Relaxed surfaces of InBH4 (F-43m)

Miller indices refer to the conventional cell with roughly a = 6.6 Å. A slab's termination, or an adsorbate's site, needn't be the most stable one. Unless it was free, the lattice is the bulk crystal's, which may come from another functional.

A (100) slab (5 B, 20 H and 5 In atoms), relaxed in r2SCAN+rVV10:
30
Lattice="4.7223 0 0 0 4.7223 0 0 0 29.1177" pbc="T T F"
H 0 0.996 7.31
H 0 3.726 7.31
In 2.361 2.361 7.933
B 0 0 8.019
H 1.007 0 8.735
H 3.716 0 8.735
H 2.361 1.353 10.403
H 2.361 3.369 10.403
B 2.361 2.361 11.111
In 0 0 11.186
H 1.358 2.361 11.82
H 3.364 2.361 11.82
H 0 1.004 13.847
H 0 3.718 13.847
B 0 0 14.559
In 2.361 2.361 14.559
H 1.004 0 15.27
H 3.718 0 15.27
H 2.361 1.358 17.297
H 2.361 3.364 17.297
In 0 0 17.932
B 2.361 2.361 18.006
H 1.353 2.361 18.715
H 3.369 2.361 18.715
H 0 1.007 20.383
H 0 3.716 20.383
B 0 0 21.099
In 2.361 2.361 21.185
H 0.996 0 21.808
H 3.726 0 21.808

A (111) slab (8 B, 32 H and 8 In atoms), relaxed in r2SCAN+rVV10 with the first 22 atoms held:
48
Lattice="4.7223 0 0 0 8.1793 0 0 0 29.7631" pbc="T T F"
H 0 0 11.723
H 2.361 4.09 11.723
B 0 0 12.954
B 2.361 4.09 12.954
H 0 1.16 13.364
H 1.356 3.51 13.364
H 3.366 3.51 13.364
H 2.361 5.25 13.364
H 1.005 7.599 13.364
H 3.718 7.599 13.364
In 2.361 1.363 14.882
In 0 5.453 14.882
H 0 2.726 15.579
H 2.361 6.816 15.579
B 0 2.726 16.809
B 2.361 6.816 16.809
H 1.005 2.146 17.22
H 3.718 2.146 17.22
H 0 3.887 17.22
H 1.356 6.236 17.22
H 3.366 6.236 17.22
H 2.361 7.976 17.22
In 0 8.036 7.632
H 0 5.627 7.797
H 2.361 2.343 9.035
B 0 5.626 9.024
H 1.36 0.609 9.31
H 3.362 0.609 9.31
H 1.021 5.083 9.412
H 3.701 5.083 9.412
H 0 6.784 9.492
B 2.361 1.278 9.616
H 2.361 1.397 10.84
In 0 2.86 10.937
In 2.361 6.812 11.16
In 0 8.17 18.604
In 2.361 3.971 18.894
H 2.361 1.317 19.388
H 0 5.542 19.514
B 2.361 1.191 20.613
B 0 5.646 20.738
H 1.343 0.568 20.929
H 3.379 0.568 20.929
H 0 6.843 21.034
H 2.361 2.253 21.203
H 0.992 5.101 21.215
H 3.73 5.101 21.215
In 2.361 7.076 22.312

A (210) slab (7 B, 28 H and 7 In atoms), relaxed in r2SCAN+rVV10 with the first 16 atoms held:
42
Lattice="6.6784 0 0 -3.3392 7.4667 0 0 0 25.2064" pbc="T T F"
H 0.71 3.94 10.792
B 0 2.987 11.11
In 3.339 2.987 11.11
H 0.71 2.033 11.428
H 2.629 5.656 11.65
H -0.71 3.304 12.063
H -2.629 6.927 12.285
In 0 5.973 12.603
B 3.339 5.973 12.603
H 4.05 5.02 12.921
H 2.629 1.176 13.143
H 2.629 6.291 13.556
H 4.05 2.447 13.779
In 0 1.493 14.097
B 3.339 1.493 14.097
H 4.05 0.54 14.414
H 2.972 5.107 7.537
H 2.819 3.248 8.315
In 0.151 4.39 8.389
B 3.087 4.42 8.537
H -0.663 7.136 8.547
H 4.23 4.499 8.988
H 2.324 4.842 9.421
In 3.455 7.129 9.559
B -0.39 6.885 9.711
H 0.786 6.545 9.821
H -1.098 5.955 10.126
H -0.712 2.653 10.166
H 2.752 0.398 10.423
H -0.588 4.082 14.783
H 2.627 1.827 15.04
H -1.098 5.992 15.081
H 0.786 5.402 15.386
B -0.39 5.061 15.496
In 3.455 4.817 15.648
H 2.324 7.105 15.785
H -2.449 7.448 16.218
B 6.427 0.06 16.669
H -0.663 4.811 16.66
In 3.49 0.09 16.817
H -0.52 1.232 16.892
H 2.972 6.84 17.669

A (211) slab (8 B, 32 H and 8 In atoms), relaxed in r2SCAN+rVV10 with the first 18 atoms held:
48
Lattice="4.7223 0 0 0 11.5673 0 0 0 25.6228" pbc="T T F"
In 0 0 11.057
B 0 5.784 11.057
H 0 7.014 11.057
H 2.361 1.518 11.26
H 1.005 5.373 11.637
H 3.718 5.373 11.637
B 2.361 1.928 12.42
H 2.361 3.158 12.42
In 2.361 7.712 12.42
H 0 9.229 12.623
H 1.356 1.518 13
H 3.366 1.518 13
In 0 3.856 13.783
B 0 9.639 13.783
H 0 10.87 13.783
H 2.361 5.373 13.986
H 1.005 9.229 14.363
H 3.718 9.229 14.363
H 0 0.912 7.985
H 0 2.94 8.031
B 0 1.901 8.678
In 0 7.49 8.71
H 2.361 10.127 9.016
H 0.983 1.868 9.437
H 3.739 1.868 9.437
In 2.361 3.662 9.385
H 0 5.336 9.913
H 1.361 8.686 10.03
H 3.361 8.686 10.03
B 2.361 9.428 10
H 2.361 10.066 11.05
B 2.361 5.606 15.19
In 2.361 0.015 15.261
H 2.361 6.808 15.405
H 0 1.744 15.546
H 1.351 5.116 15.699
H 3.371 5.116 15.699
H 2.361 9.253 16.445
H 0 3.486 16.533
B 0 2.26 16.659
In 0 7.945 16.685
H 0.991 1.902 17.293
H 3.731 1.902 17.293
B 2.361 9.671 17.613
H 2.361 10.892 17.643
In 2.361 3.991 17.678
H 1.366 9.262 18.2
H 3.356 9.262 18.2

A (210) slab (11 B, 44 H and 11 In atoms), relaxed in r2SCAN+rVV10 with the first 26 atoms held:
66
Lattice="6.6784 0 0 -3.3392 7.4667 0 0 0 31.1797" pbc="T T F"
In 0 5.973 12.603
B 3.339 5.973 12.603
H 4.05 5.02 12.921
H 2.629 1.176 13.143
H 2.629 6.291 13.556
H 4.05 2.447 13.779
In 0 1.493 14.097
B 3.339 1.493 14.097
H 4.05 0.54 14.414
H -0.71 4.162 14.637
H 2.629 1.811 15.05
H 0.71 5.433 15.272
B 0 4.48 15.59
In 3.339 4.48 15.59
H 0.71 3.527 15.908
H 2.629 7.149 16.13
H -0.71 4.798 16.543
H 0.71 0.953 16.765
B 0 0 17.083
In 3.339 0 17.083
H -2.629 6.513 17.401
H 2.629 2.669 17.623
H 5.968 0.318 18.036
H 4.05 3.94 18.259
In 0 2.987 18.577
B 3.339 2.987 18.577
H -2.273 5.417 7.749
H 4.306 3.513 8.408
In 0.058 4.236 8.475
B 4.128 4.695 8.691
H 2.957 4.854 9.022
H 3.899 0.731 9.109
H -1.845 4.988 9.677
H 0.709 6.308 9.803
In 3.367 7.303 9.757
B 3.756 0.014 10.083
H -0.773 2.553 10.163
H 2.596 0.056 10.491
H 0.55 3.915 10.857
H 4.502 0.381 11.005
In 3.397 2.821 11.071
B -0.132 2.928 11.144
H 0.62 2.025 11.486
H 2.634 5.644 11.649
H -0.899 3.238 12.05
H -2.628 6.933 12.286
H 4.05 2.028 18.894
H -0.899 5.722 19.13
H 2.634 3.316 19.531
H 0.62 6.935 19.694
B -0.132 6.032 20.036
In 3.397 6.139 20.109
H 1.163 1.113 20.175
H 0.55 5.045 20.323
H 5.935 1.437 20.689
H -0.773 6.407 21.016
B 0.417 1.48 21.097
In 3.367 1.657 21.423
H 0.709 2.652 21.377
H 4.833 3.972 21.503
H 0.56 0.762 22.071
H 2.957 4.106 22.158
B 4.128 4.265 22.488
In 0.058 4.724 22.705
H -2.373 5.447 22.771
H 4.406 3.543 23.431
